Relaxed structures: BaY on amorphous HfO2

The learned potential PET-MAD made the oxide and the electrode by melting and quenching. DFT then relaxed the atoms toward forces of 0.1 eV/Å.

A periodic stack of oxide and electrode (Ba13Hf42O84Y12), relaxed in r2SCAN:
151
Lattice="10.5 0 0 0 10.5 0 0 0 25.9427" pbc="T T T"
Hf 3.616 5.719 0.108
O 8.575 3.018 0.19
Hf 5.107 0.133 0.292
O 0.97 2.16 0.856
O 6.678 9.093 0.912
Hf 6.61 7.004 0.962
O 10.339 7.748 0.969
O 8.688 0.646 1.438
O 0.342 4.566 1.53
O 2.619 6.856 1.513
O 1.506 10.074 1.528
O 3.193 4.281 1.611
O 5.165 5.823 1.591
O 4.309 9.485 1.777
Hf 10.049 9.598 1.812
O 5.736 1.091 2.122
O 8.306 6.492 2.16
Hf 1.736 3.219 2.402
Hf 10.311 6.258 2.358
Hf 2.682 8.706 2.51
Hf 6.528 9.717 2.926
Hf 8.895 1.898 3.078
O 8.516 8.951 3.119
Hf 3.908 5.48 3.194
O 6.177 7.652 3.156
O 0.708 7.874 3.324
O 2.802 1.815 3.49
O 10.182 0.257 3.572
Hf 4.788 1.788 3.743
O 0.229 2.794 3.708
O 8.065 3.477 3.814
O 5.027 3.822 3.817
O 3.601 7.48 3.882
O 2.165 4.745 3.98
O 7.55 0.744 4.063
O 9.622 5.715 4.236
Hf 8.089 7.155 4.153
O 2.171 9.73 4.361
O 5.047 10.293 4.388
Hf 1.233 1.068 4.829
Hf 5.195 7.655 5.125
O 7.023 8.879 5.121
Hf 0.982 8.333 5.295
Hf 8.858 10.132 5.27
Hf 9.379 3.842 5.357
O 4.337 5.729 5.377
O 6.769 6.273 5.422
O 9.43 8.086 5.523
O 9.619 1.769 5.592
O 5.391 2.059 5.744
Hf 5.855 4.28 5.775
Hf 2.298 5.071 6.044
O 0.335 10.083 6.108
Hf 5.95 0.089 6.284
O 2.083 1.849 6.399
O 1.857 6.97 6.425
O 0.462 4.441 6.491
O 7.777 4.004 6.574
O 5.059 8.733 6.79
O 7.827 0.004 6.978
Y 3.807 2.256 7.617
Ba 7.637 7.685 7.791
Ba 10.497 1.248 8.176
Y 7.31 3.701 8.74
Ba 0.47 5.659 8.962
Y 4.391 5.109 9.082
Ba 3.846 8.957 9.067
Ba 7.181 0.338 10.89
Y 7.221 6.135 11.172
Y 9.339 3.481 11.746
Ba 1.728 0.688 12.05
Ba 5.054 3.259 12.483
Ba 1.884 5.866 12.884
Y 9.341 8.098 13.084
Ba 5.15 8.238 13.593
Y 8.983 0.884 14.226
Ba 8.275 4.851 15.083
Y 1.184 9.39 15.526
Y 1.786 2.492 15.767
Ba 5.345 1.227 16.03
Ba 1.466 5.761 17.351
Y 9.48 1.53 17.468
Ba 8.277 8.403 17.608
Y 4.264 8.176 18.206
Y 2.004 0.325 18.411
O 5.47 1.76 18.709
O 8.169 0.278 19.003
Hf 3.974 3.075 18.983
O 5.998 9.014 19.257
O 10.412 5.008 19.432
O 2.695 4.575 19.689
O 7.615 6.741 19.655
Hf 0.928 3.273 19.791
O 4.762 6.789 19.768
Hf 6.294 0.411 19.891
O 2.722 1.913 20.081
Hf 9.809 0.112 20.185
O 9.824 2.167 20.43
O 5.188 4.093 20.528
Hf 9.118 5.889 20.63
O 1.312 10.242 20.643
O 9.722 8.513 20.76
Hf 6.307 7.684 20.879
Hf 3.8 5.611 21.098
O 7.121 1.657 21.315
O 8.388 4.176 21.34
Hf 1.258 8.258 21.279
O 4.9 0.44 21.491
Hf 2.944 0.464 21.672
O 2.074 6.446 21.698
O 7.035 9.509 21.682
Hf 6.557 3.497 21.819
O 0.888 3.495 21.939
O 9.572 0.376 22.252
O 10.175 6.156 22.328
O 4.878 7.102 22.344
O 7.812 7.051 22.255
O 2.932 9.042 22.255
Hf 9.635 2.442 22.455
O 3.338 4.393 22.756
Hf 8.862 8.914 22.769
Hf 6.374 0.591 23.113
O 0.427 8.635 23.099
Hf 1.303 5.134 23.164
O 5.359 2.468 23.257
O 2.475 1.305 23.427
O 6.878 4.692 23.417
O 7.879 2.223 23.629
O 9.686 4.095 23.771
Hf 8.602 5.913 23.859
Hf 3.917 8.156 23.875
O 7.857 10.107 24.106
Hf 3.583 2.921 24.172
O 5.037 9.874 24.241
O 2.481 6.683 24.446
O 10.457 1.794 24.502
O 9.003 7.78 24.476
O 1.965 3.986 24.898
O 0.114 5.856 24.963
Hf 0.59 7.893 25.012
O 2.314 9.2 25.025
Hf 6.788 3.575 25.077
Hf 8.68 0.98 25.346
O 4.814 4.056 25.383
O 4.95 7.175 25.4
Hf 1.587 0.578 25.456
O 6.499 1.407 25.456
Hf 10.486 3.685 25.636
O 7.484 5.568 25.648
O 10.23 10 25.64
O 3.525 1.346 25.791

A periodic stack of oxide and electrode (Ba13Hf42O84Y12), relaxed in r2SCAN:
151
Lattice="10.5 0 0 0 10.5 0 0 0 26.2697" pbc="T T T"
Hf 7.288 0.311 0.09
O 4.462 1.29 0.148
Hf 5.104 3.363 0.218
O 9.268 7.85 0.211
O 7.019 2.26 0.523
O 0.937 5.816 0.829
Hf 2.568 7.325 0.81
O 9.083 10.21 0.994
O 3.643 9.531 1.348
O 2.121 1.183 1.55
O 9.643 3.29 1.519
Hf 0.093 1.385 1.69
O 6.786 6.981 1.725
Hf 5.316 8.44 1.674
O 3.999 3.035 1.905
O 6.135 4.341 1.899
O 6.186 10.336 1.906
Hf 4.186 1.064 2.191
O 1.333 8.236 2.183
Hf 9.792 8.445 2.188
O 3.936 6.953 2.274
Hf 7.546 2.996 2.4
Hf 0.122 4.836 2.481
O 9.337 6.437 2.474
Hf 4.279 4.934 2.72
O 2.166 4.824 3.014
O 0.181 10.364 3.061
O 8.652 1.424 3.237
O 6.068 1.833 3.296
O 0.61 2.64 3.53
O 8.27 8.693 3.549
Hf 7.449 6.434 3.594
O 8.247 4.488 3.702
O 5.644 8.667 3.842
Hf 6.972 0.014 3.886
Hf 1.802 9.312 3.924
O 3.308 0.29 3.962
O 5.638 5.67 4.191
O 0.223 7.865 4.333
O 3.989 3.564 4.591
O 0.237 5.097 4.667
Hf 10.177 1.274 4.799
Hf 1.981 3.776 4.823
O 2.767 8.015 5.166
O 8.509 0.087 5.386
O 5.693 0.252 5.436
O 8.352 6.713 5.392
O 0.631 10.123 5.504
Hf 9.232 8.668 5.559
Hf 8.882 4.536 5.715
Hf 4.748 8.673 5.707
Hf 3.857 1.306 5.795
Hf 1.117 6.664 5.802
O 1.936 2.038 5.852
O 9.476 2.678 6.075
Hf 5.015 4.8 6.067
O 2.604 5.249 6.141
O 6.992 4.358 6.381
O 5.048 6.878 6.563
O 3.595 10.105 6.757
O 4.726 2.699 7.035
O 0.02 7.899 6.951
Ba 7.271 1.553 7.23
Ba 1.305 9.869 8.049
Ba 7.547 6.723 8.119
Ba 3.689 6.66 8.899
Y 4.499 3.186 9.153
Ba 0.294 3.682 9.175
Ba 7.794 0.181 11.002
Y 7.159 4.237 11.394
Ba 3.358 0.118 12.02
Y 9.577 6.804 12.031
Y 6.21 7.464 12.051
Ba 3.32 4.619 12.716
Y 9.571 3.158 13.421
Y 6.334 2.078 14.083
Y 8.272 9.566 14.504
Y 7.418 5.744 14.582
Y 5.036 8.652 14.981
Ba 0.781 6.386 15.476
Ba 1.816 1.417 15.895
Y 5.601 0.614 17.124
Y 8.598 3.122 17.093
Ba 5.132 4.569 17.758
Ba 8.11 8.183 18.253
Y 1.216 4.681 18.89
Ba 2.161 8.834 19.119
O 6.5 10.308 19.119
O 9.077 2.245 19.256
O 1.543 2.625 19.625
Hf 7.127 1.83 19.704
O 5.214 2.633 19.79
Hf 3.38 1.862 19.941
Hf 8.277 4.856 19.931
O 4.756 5.187 20.342
O 7.47 6.604 20.282
O 4.384 8.023 20.296
O 0.545 0.026 20.418
O 1.976 6.098 20.434
O 10.216 4.734 20.528
O 3.634 0.082 20.665
Hf 10.472 1.889 20.698
Hf 5.401 9.723 20.726
O 7.396 3.437 21.042
O 9.518 7.82 21.169
Hf 3.728 6.491 21.356
O 6.397 0.896 21.536
Hf 5.38 3.802 21.688
O 3.591 2.715 21.822
Hf 0.327 6.264 21.825
O 9.168 0.832 22.018
O 1.536 8.123 21.994
Hf 10.248 9.496 22.013
Hf 7.705 7.271 22.281
O 6.207 8.756 22.326
O 0.838 2.486 22.42
O 6.479 5.478 22.528
O 3.961 4.961 22.845
O 9.027 5.75 22.812
Hf 7.457 1.332 23.209
O 1.349 5.231 23.15
O 4.049 7.454 23.294
Hf 2.512 3.448 23.423
O 8.799 8.898 23.421
O 6.271 2.989 23.475
O 8.804 2.885 23.743
O 0.731 10.094 23.676
Hf 7.664 4.535 23.9
Hf 2.203 8.271 23.937
Hf 0.055 1.846 24.223
O 0.257 7.445 24.193
O 6.856 7.187 24.301
O 2.29 1.683 24.416
Hf 5.484 8.847 24.351
O 6.314 0.223 24.482
O 3.631 9.691 24.479
O 8.775 0.598 24.828
Hf 4.418 5.801 24.769
O 0.7 3.605 24.946
O 3.768 3.854 25.044
Hf 0.41 5.579 25.128
O 2.436 6.498 25.138
Hf 9.961 9.314 25.17
O 6.238 4.983 25.481
O 8.859 5.379 25.456
Hf 2.611 0.394 25.892
O 1.573 8.933 25.878
O 0.471 0.809 26.002
O 4.59 7.543 26.005
Hf 7.551 6.788 26.142
O 6.647 8.857 26.186

A periodic stack of oxide and electrode (Ba13Hf42O84Y12), relaxed in r2SCAN:
151
Lattice="10.5 0 0 0 10.5 0 0 0 25.3201" pbc="T T T"
Hf 8.184 7.017 0.006
Hf 2.455 10.059 0.014
O 0.849 0.802 0.159
O 7.389 3.193 0.644
Hf 0.906 4.622 0.561
Hf 5.854 9.602 0.728
O 7.035 5.697 0.993
O 9.728 6.098 1.004
O 4.386 2.793 1.135
O 10.059 3.189 1.105
O 3.947 0.153 1.45
O 1.781 6.256 1.524
O 7.34 8.193 1.5
O 4.346 6.12 1.554
Hf 10.088 1.11 1.733
O 9.701 9.489 1.712
Hf 6.232 1.978 1.762
O 1.816 9.464 1.911
Hf 0.592 7.889 2.029
O 7.065 0.12 2.084
O 2.217 3.941 2.063
Hf 8.43 4.487 2.058
O 4.983 8.491 2.23
Hf 6.115 6.702 2.521
O 1.23 1.416 2.68
Hf 3.166 2.321 2.879
O 7.951 2.551 2.97
Hf 3.025 5.568 3.146
Hf 3.448 9.421 3.119
Hf 8.25 9.348 3.223
O 5.148 1.556 3.438
O 6.81 4.903 3.462
O 9.734 4.684 3.621
O 2.262 7.727 3.572
O 9.875 7.76 3.725
O 9.55 0.551 3.751
O 4.008 3.803 4.144
O 7.164 7.796 4.108
O 4.739 6.29 4.237
O 3.005 0.591 4.263
Hf 8.424 6.171 4.527
O 1.728 2.854 4.582
O 1.731 5.539 4.707
Hf 0.924 0.872 4.779
O 4.689 9.201 4.825
O 7.365 0.11 4.879
Hf 8.232 2.067 4.884
Hf 5.356 0.607 5.228
Hf 5.879 4.45 5.272
Hf 0.218 4.267 5.393
Hf 1.216 7.44 5.442
O 0.936 9.472 5.545
O 8.225 4.225 5.642
O 6.383 2.448 5.653
O 10.052 2.204 5.761
Hf 5.052 7.563 5.882
O 10.073 6.235 5.991
Hf 3.076 2.968 6.097
O 6.609 6.144 6.165
O 3.103 7.429 6.365
O 4.209 1.353 6.681
O 4.518 4.239 6.807
O 1.627 3.894 7.084
Ba 8.761 9.467 7.185
Y 8.587 5.558 7.659
Ba 2.647 9.893 7.732
Y 0.194 2.498 8.049
Ba 5.902 2.248 8.515
Ba 2.863 5.693 8.597
Ba 6.173 8.175 10.376
Y 10.031 8.089 10.553
Y 9.008 1.158 11.049
Y 10.101 4.625 10.985
Y 6.781 4.179 11.644
Ba 2.151 0.201 11.885
Ba 2.804 3.862 12.801
Y 8.338 6.504 13.199
Ba 5.873 0.876 13.702
Y 1.009 6.944 13.807
Y 9.32 9.703 13.893
Y 9.482 3.238 14.032
Ba 4.976 7.348 14.426
Ba 1.65 0.617 16.614
Ba 5.934 3.861 16.562
Ba 9.174 6.972 16.998
Y 2.337 4.377 17.133
Y 2.309 7.592 17.398
Ba 7.968 0.432 17.938
O 4.025 4.043 18.602
O 7.085 3.067 18.895
O 1.113 3.566 18.876
O 6.389 6.358 18.889
O 0.352 0.423 18.975
O 0.763 7.543 19.032
O 9.365 5.29 19.145
O 3.773 7.921 19.061
O 8.725 8.691 19.32
O 6.008 9.491 19.341
Hf 4.285 6.008 19.473
Hf 7.543 4.856 19.653
Hf 0.813 5.561 19.682
Hf 4.065 9.732 19.694
Hf 0.18 9.193 19.975
Hf 7.06 7.991 20.129
O 8.991 1.653 20.22
Hf 0.452 2.149 20.172
O 2.513 1.627 20.403
O 5.198 1.632 20.45
Hf 3.917 3.116 20.399
O 2.714 5.318 20.709
O 2.066 9.514 20.731
Hf 7.159 2.068 20.805
O 5.423 4.564 20.789
O 7.796 6.242 21.258
O 5.301 7.107 21.364
O 0.413 4.015 21.459
O 7.759 3.845 21.561
O 0.264 6.558 21.653
O 7.087 8.905 21.935
O 9.954 9.246 21.933
O 4.337 9.872 21.878
Hf 2.599 0.442 22.14
O 0.665 1.371 22.161
O 3.332 3.409 22.413
Hf 9.352 5.11 22.427
O 7.382 1.019 22.535
Hf 6.165 5.414 22.541
Hf 2.001 4.993 22.668
Hf 5.306 8.456 22.907
O 2.578 6.915 23.115
Hf 0.743 7.917 23.23
Hf 8.429 9.754 23.196
O 1.698 9.692 23.405
O 9.161 3.322 23.631
O 5.731 3.566 23.634
O 7.863 5.798 23.722
Hf 0.084 1.947 23.938
O 0.351 5.548 23.93
O 5.164 6.571 23.894
O 3.281 1.12 24.052
Hf 7.371 2.352 24.159
O 9.466 8.23 24.231
O 1.528 3.225 24.419
O 6.863 8.851 24.385
Hf 3.867 3.013 24.457
O 8.919 0.826 24.573
O 3.038 4.928 24.669
O 4.216 8.836 24.775
O 6.114 1.034 25.201
Hf 3.423 6.827 25.153
O 1.607 8.057 25.23

A periodic stack of oxide and electrode (Ba13Hf42O84Y12), relaxed in r2SCAN:
151
Lattice="10.5 0 0 0 10.5 0 0 0 25.7478" pbc="T T T"
O 8.767 8.444 0.018
O 9.14 5.577 0.135
O 4.527 0.27 0.219
Hf 5.496 4.507 0.222
Hf 10.497 7.11 0.284
Hf 3.392 7.31 0.54
Hf 3.082 1.744 0.623
Hf 7.199 7.322 0.736
O 7.143 0.129 0.876
O 9.127 3.003 0.891
O 1.374 0.747 1.031
O 5.31 7.88 1.147
O 1.658 6.268 1.161
O 0.456 8.951 1.283
O 4.137 5.577 1.529
Hf 7.278 2.055 1.65
O 6.868 5.542 1.734
O 3.094 8.875 1.69
Hf 9.063 9.7 1.833
O 5.534 3.304 1.958
Hf 5.178 9.875 1.952
O 2.756 3.116 2.078
Hf 9.044 4.819 2.182
O 9.177 6.922 2.216
O 7.399 8.633 2.424
O 3.527 0.749 2.516
O 8.77 0.881 2.827
O 0.375 4.202 2.822
Hf 2.449 5.027 2.752
Hf 1.748 10.002 2.809
O 7.926 3.353 3.048
O 6.026 1.04 3.092
Hf 5.397 5.299 3.29
Hf 4.255 2.557 3.554
O 10.18 9.327 3.616
O 4.986 9.204 3.827
O 3.59 6.206 4.034
O 1.235 1.079 4.078
Hf 8.041 7.488 4.111
O 8.616 5.365 4.279
Hf 0.797 2.981 4.351
O 2.371 8.971 4.45
O 6.202 6.842 4.501
O 2.688 3.724 4.617
O 5.727 3.825 4.671
O 0.947 6.18 4.651
Hf 9.243 0.271 4.84
Hf 7.658 3.202 5.02
O 7.714 9.391 5.004
Hf 5.843 0.04 5.116
O 4.388 1.395 5.249
O 9.579 2.292 5.164
Hf 4.105 7.875 5.181
Hf 0.888 8.086 5.57
O 7.372 1.328 5.679
O 9.28 7.445 5.784
Hf 2.431 5.522 6.05
Hf 9.772 5.484 6.092
O 0.689 4.014 6.18
O 10.463 9.987 6.242
O 4.876 9.337 6.45
Ba 2.482 0.588 6.619
O 8.195 4.219 6.632
O 4.193 6.345 6.654
O 0.873 6.525 7.147
Ba 5.934 4.858 7.732
Ba 8.674 8.801 8.078
Ba 9.799 2.583 8.18
Ba 3.958 8.283 8.718
Y 0.766 6.121 9.278
Y 6.63 1.06 10.792
Ba 3.773 4.361 11.142
Y 8.408 4.928 11.058
Y 6.595 7.812 11.471
Y 9.966 8.388 11.863
Ba 2.95 0.364 12.242
Y 9.554 1.546 12.284
Y 6.698 3.257 13.539
Ba 0.739 5.135 13.944
Y 7.257 10.093 13.939
Y 7.952 6.54 14.289
Ba 4.124 7.224 14.4
Y 0.11 9.35 14.994
Ba 9.47 2.231 16.168
Ba 3.423 0.933 17
Ba 5.658 4.523 17.725
Ba 7.367 8.51 17.73
Y 2.019 7.861 17.776
Y 1.722 4.568 18.13
O 9.005 1.405 18.558
O 0.215 8.444 19.053
Hf 10.328 10.395 19.051
O 7.923 4.272 19.437
O 3.479 8.163 19.52
O 5.795 2.53 19.622
O 3.492 0.777 19.803
Hf 7.841 2.355 19.847
O 3.368 4.148 19.836
O 0.55 4.606 19.913
O 6.094 9.39 19.874
Hf 10.428 6.642 19.955
O 5.599 5.97 20.088
O 8.277 7.265 20.051
Hf 3.552 6.218 20.18
O 8.732 10.028 20.393
Hf 4.158 2.5 20.71
Hf 4.276 9.583 20.663
O 0.597 0.414 20.874
Hf 7.382 5.542 20.853
O 9.559 2.592 21.197
O 1.477 6.936 21.152
Hf 7.396 8.735 21.282
O 7.304 1.504 21.63
O 9.486 5.572 21.706
Hf 0.348 4.026 21.791
Hf 9.294 0.719 22.032
O 2.14 2.677 22.105
O 4.132 0.705 22.203
O 3.925 6.6 22.203
O 2.622 9.138 22.187
Hf 2.022 0.584 22.304
O 5.462 8.875 22.319
O 7.267 6.955 22.479
O 4.773 3.244 22.58
O 7.315 4.348 22.563
O 8.429 9.527 22.878
Hf 2.117 7.22 22.989
O 1.767 5.136 23.068
Hf 6.684 2.558 23.317
O 0.336 0.552 23.502
Hf 5.472 7.041 23.557
Hf 3.086 3.79 23.746
O 9.853 3.904 23.743
Hf 8.723 5.607 23.767
O 8.551 1.607 23.855
O 6.194 0.681 23.979
O 10.247 6.877 23.96
Hf 4.568 10.059 23.98
O 2.657 0.339 24.368
O 3.921 8.106 24.427
O 4.187 5.527 24.6
O 6.421 8.603 24.714
Hf 7.8 10.149 24.701
O 6.745 5.962 24.869
O 1.6 8.094 24.95
O 1.641 2.822 24.985
Hf 10.096 2.401 25.061
O 4.189 3.067 25.288
Hf 0.975 10.029 25.262
O 6.82 3.083 25.355
O 9.59 0.321 25.74

A periodic stack of oxide and electrode (Ba13Hf42O84Y12), relaxed in r2SCAN:
151
Lattice="10.5 0 0 0 10.5 0 0 0 25.8062" pbc="T T T"
Hf 2.493 4.923 0.013
Hf 4.951 10.255 0.226
Hf 1.615 1.375 0.424
O 8.174 5.313 0.544
Hf 8.079 1.232 0.558
O 6.053 2.154 0.656
O 10.058 2.156 0.663
Hf 0.066 8.686 0.655
O 1.484 10.033 1.079
O 9.215 10.134 1.27
O 6.729 10.316 1.372
O 0.398 4.522 1.474
O 9.087 7.517 1.503
O 4.029 9.129 1.521
O 6.718 7.474 1.695
O 6.106 4.57 1.845
O 2.755 5.523 1.83
O 1.143 7.664 2.076
O 1.581 2.066 2.297
O 8.1 2.461 2.251
Hf 7.943 9.049 2.544
Hf 7.588 5.829 2.585
Hf 6.01 2.702 2.675
Hf 10.088 2.906 2.696
Hf 2.688 8.807 2.914
O 4.564 1.175 3.034
Hf 1.123 5.786 2.975
O 9.254 4.74 3.326
O 4.46 3.637 3.712
Hf 2.952 2.286 3.909
O 1.499 3.942 3.947
O 9.512 9.467 3.946
O 1.879 10.286 3.915
O 8.113 7.196 4.125
O 6.846 4.926 4.303
O 2.262 7.174 4.316
O 7.039 9.7 4.267
O 9.697 1.802 4.372
O 4.303 8.958 4.427
O 6.636 2.069 4.538
Hf 5.367 0.286 4.709
Hf 0.268 0.151 5.022
O 0.146 5.819 4.995
Hf 8.565 5.317 5.397
O 1.593 1.835 5.535
Hf 5.282 4.014 5.564
Hf 8.41 8.649 5.611
Hf 8.113 2.105 5.943
Hf 1.064 3.861 5.91
Hf 1.224 7.184 6.033
Hf 4.631 7.955 6.104
O 0.12 8.822 6.166
O 9.578 3.65 6.289
O 4.871 5.898 6.288
O 8.944 0.235 6.447
O 7.148 3.9 6.604
O 6.515 8.58 6.599
O 8.663 6.818 6.676
Y 3.347 1.645 7.017
O 2.898 7.575 7.138
O 1.333 5.456 7.194
Y 3.415 5.289 7.948
Y 6.222 10.343 8.029
Y 9.518 0.408 8.597
Y 6.395 3.134 8.657
Ba 7.398 7.171 8.9
Ba 10.088 4.274 9.11
Ba 2.583 8.823 9.396
Ba 2.855 2.085 10.34
Y 5.819 5.181 11.441
Y 2.377 5.525 11.79
Y 7.768 2.168 11.924
Ba 9.591 8.964 12.34
Ba 5.368 9.24 12.481
Y 9.348 5.228 12.826
Y 0.715 2.441 13.223
Y 4.321 2.835 13.342
Y 1.786 5.169 14.94
Ba 1.897 9.672 15.037
Ba 6.262 5.41 15.324
Ba 9.108 2.525 16.817
Ba 3.608 2.489 16.891
Ba 5.846 9.619 17.354
Ba 9.313 6.416 17.529
O 7.316 4.554 17.681
Ba 3.228 6.608 18.362
Hf 2.035 0.287 18.98
O 2.565 2.161 19.176
O 4.264 0.21 19.419
O 9.382 4.422 19.431
O 0.742 6.617 19.416
O 2.233 8.796 19.545
O 7.8 2.079 19.589
Hf 7.349 4.128 19.607
O 5.224 8.022 19.613
O 8.88 7.979 19.63
O 7.139 10.143 19.574
O 0.078 10.411 19.693
O 5.31 3.162 19.776
Hf 0.255 8.372 20.245
Hf 0.58 4.79 20.277
Hf 5.877 1.193 20.391
O 2.921 5.051 20.502
Hf 8.833 0.567 20.613
O 7.06 6.038 20.573
Hf 7.052 8.201 20.582
Hf 3.389 3.077 20.715
Hf 3.925 9.145 20.794
O 1.23 3.042 21.112
O 5.615 9.791 21.652
O 2.584 10.39 21.725
O 7.763 3.89 21.751
O 8.394 9.424 21.786
O 4.518 1.877 21.889
O 7.206 1.168 21.964
O 9.766 1.541 22.113
O 0.804 5.756 22.16
O 0.527 8.418 22.206
O 3.325 7.778 22.29
Hf 2.871 5.665 22.465
O 4.871 5.701 22.509
Hf 6.867 5.516 22.561
O 6.542 7.708 22.614
O 2.915 3.558 22.897
Hf 0.949 2.453 23.027
Hf 8.165 2.5 23.195
Hf 7 9.904 23.285
Hf 2.057 9.464 23.415
O 9.926 3.542 23.594
Hf 10.326 7.01 23.617
O 6.168 3.452 23.67
O 8.517 6.037 23.705
Hf 4.483 2.345 23.948
Hf 4.794 7.47 23.919
O 1.288 0.732 24.099
O 5.569 0.662 24.137
O 8.201 0.666 24.376
O 3.19 6.259 24.469
O 3.77 9.164 24.467
O 1.073 8.257 24.723
O 6.094 6.071 24.818
O 9.102 8.319 24.779
O 0.553 5.731 24.997
O 6.242 8.734 24.96
O 1.474 3.233 25.109
O 8.066 3.115 25.207
O 4.239 3.916 25.416
O 3.554 1.271 25.631
Hf 9.857 4.162 25.557
Hf 7.666 7.241 25.631
Hf 6.313 4.172 25.701

A periodic stack of oxide and electrode (Ba13Hf42O84Y12), relaxed in r2SCAN:
151
Lattice="10.5 0 0 0 10.5 0 0 0 25.4234" pbc="T T T"
O 9.624 10.466 0.017
O 6.185 4.819 0.121
Hf 2.885 1.666 0.264
O 3.734 3.548 0.251
O 8.384 3.379 0.542
O 1.445 8.451 0.547
Hf 6.419 2.78 0.704
Hf 5.507 10.188 0.685
O 4.257 8.512 0.793
Hf 5.747 6.824 0.899
O 10.032 5.351 1
O 7.074 8.797 1.011
O 4.03 5.965 1.379
O 4.733 1.519 1.491
Hf 10.328 3.396 1.476
O 2.164 0.278 1.61
Hf 0.892 6.751 1.632
O 7.557 6.246 1.741
Hf 0.114 9.835 1.665
O 9.762 7.979 1.791
O 1.873 2.872 1.874
O 10.249 1.435 2.207
Hf 3.482 4.325 2.279
O 5.532 3.704 2.42
O 7.253 2.054 2.689
O 5.493 10.1 2.757
O 1.62 5.27 2.943
Hf 7.876 8.081 2.894
O 8.675 9.956 2.945
O 5.552 7.497 2.981
O 2.17 7.714 3.062
Hf 3.917 8.834 3.067
O 9.302 3.786 3.276
Hf 1.883 1.321 3.385
Hf 5.324 1.565 3.564
Hf 7.22 4.029 3.618
O 0.752 10 3.703
Hf 8.878 1.289 3.827
O 3.461 2.658 3.829
O 4.116 5.313 4.075
O 3.486 0.148 4.199
O 9.338 7.539 4.328
O 7.171 5.786 4.515
O 0.5 2.082 4.654
Hf 2.352 6.388 4.692
O 6.862 0.799 4.856
O 5.779 3.23 4.961
O 3.87 8.156 4.993
O 6.951 8.336 4.956
Hf 10.335 4.023 5.109
Hf 5.392 6.754 5.081
Hf 0.049 8.976 5.332
O 1.78 4.524 5.545
O 9.28 0.232 5.607
Hf 3.838 3.749 5.713
O 1.093 7.335 5.877
Hf 8.297 6.83 5.995
Hf 7.323 9.933 6.174
O 9.389 5.24 6.391
O 3.851 5.913 6.351
Hf 3.524 10.274 6.356
O 3.457 1.783 6.481
O 1.451 10.028 6.468
O 8.963 8.532 6.79
Y 0.256 1.433 6.876
O 6.442 6.562 6.899
O 5.436 9.869 6.892
Ba 7.394 3.235 7.123
Ba 1.037 5.545 8.025
Y 4.881 5.665 8.264
Y 3.502 2.294 8.773
Ba 1.2 9.481 9.472
Ba 5.529 9.539 9.54
Y 0.39 2.638 10.776
Y 6.732 2.687 10.969
Y 3.728 4.327 11.449
Ba 7.077 6.432 11.801
Ba 0.772 6.375 11.976
Y 3.262 1.27 12.315
Y 8.914 3.504 13.473
Ba 10.309 0.038 14.022
Ba 6.333 0.225 13.996
Y 5.341 3.679 14.321
Ba 3.577 7.72 14.377
Y 1.819 3.666 14.465
Ba 9.557 6.71 15.778
Y 3.195 1.047 16.284
Y 6.091 9.264 17.4
Ba 8.028 2.764 17.611
Ba 3.935 5.116 17.813
O 2.627 1.068 18.454
O 9.935 6.896 18.533
Ba 0.245 9.465 18.581
O 6.494 4.687 18.754
O 7.051 7.961 18.912
Hf 1.139 2.345 19.005
Hf 8.104 6.218 19.106
O 1.675 4.194 19.286
O 5.321 10.019 19.292
O 9.896 1.565 19.533
O 9.38 4.697 19.849
Hf 4.023 0.91 19.947
O 4.37 3.075 20.014
Hf 0.572 5.958 19.998
O 2.845 6.041 20.395
O 8.818 9.642 20.527
Hf 6.1 4.071 20.564
Hf 6.672 9.071 20.591
O 2.816 9.786 20.656
O 0.939 7.868 20.81
O 2.13 2.016 20.876
O 7.621 2.922 20.946
O 7.161 5.78 21.004
Hf 2.842 4.071 21.198
O 6.704 0.469 21.349
Hf 8.751 1.145 21.257
O 5.104 7.891 21.441
Hf 2.994 7.798 21.452
O 0.831 4.691 21.757
Hf 9.693 8.287 21.837
Hf 8.967 4.584 21.92
O 4.251 1.032 22.039
O 4.789 4.831 22.012
O 0.198 0.276 22.209
O 7.622 8.177 22.232
Hf 2.304 0.353 22.388
O 9.571 2.669 22.522
Hf 6.365 6.712 22.777
O 2.31 6.577 23.033
O 2.813 3.741 23.238
O 2.774 9.019 23.187
O 8.29 0.475 23.27
Hf 5.928 0.835 23.292
O 7.346 4.938 23.266
Hf 1.171 4.888 23.83
O 9.733 5.323 23.75
O 9.728 8.346 23.759
Hf 10.153 1.339 23.97
O 5.803 2.767 23.999
O 6.098 9.467 24.027
Hf 4.661 4.409 24.068
O 1.662 0.985 24.21
O 4.768 6.571 24.235
O 7.337 7.121 24.612
Hf 8.104 9.203 24.56
O 4.232 0.59 24.654
Hf 2.872 7.693 24.746
O 0.471 3.093 24.944
Hf 8.272 5.374 25.244
O 6.906 0.936 25.404
O 1.853 5.978 25.4
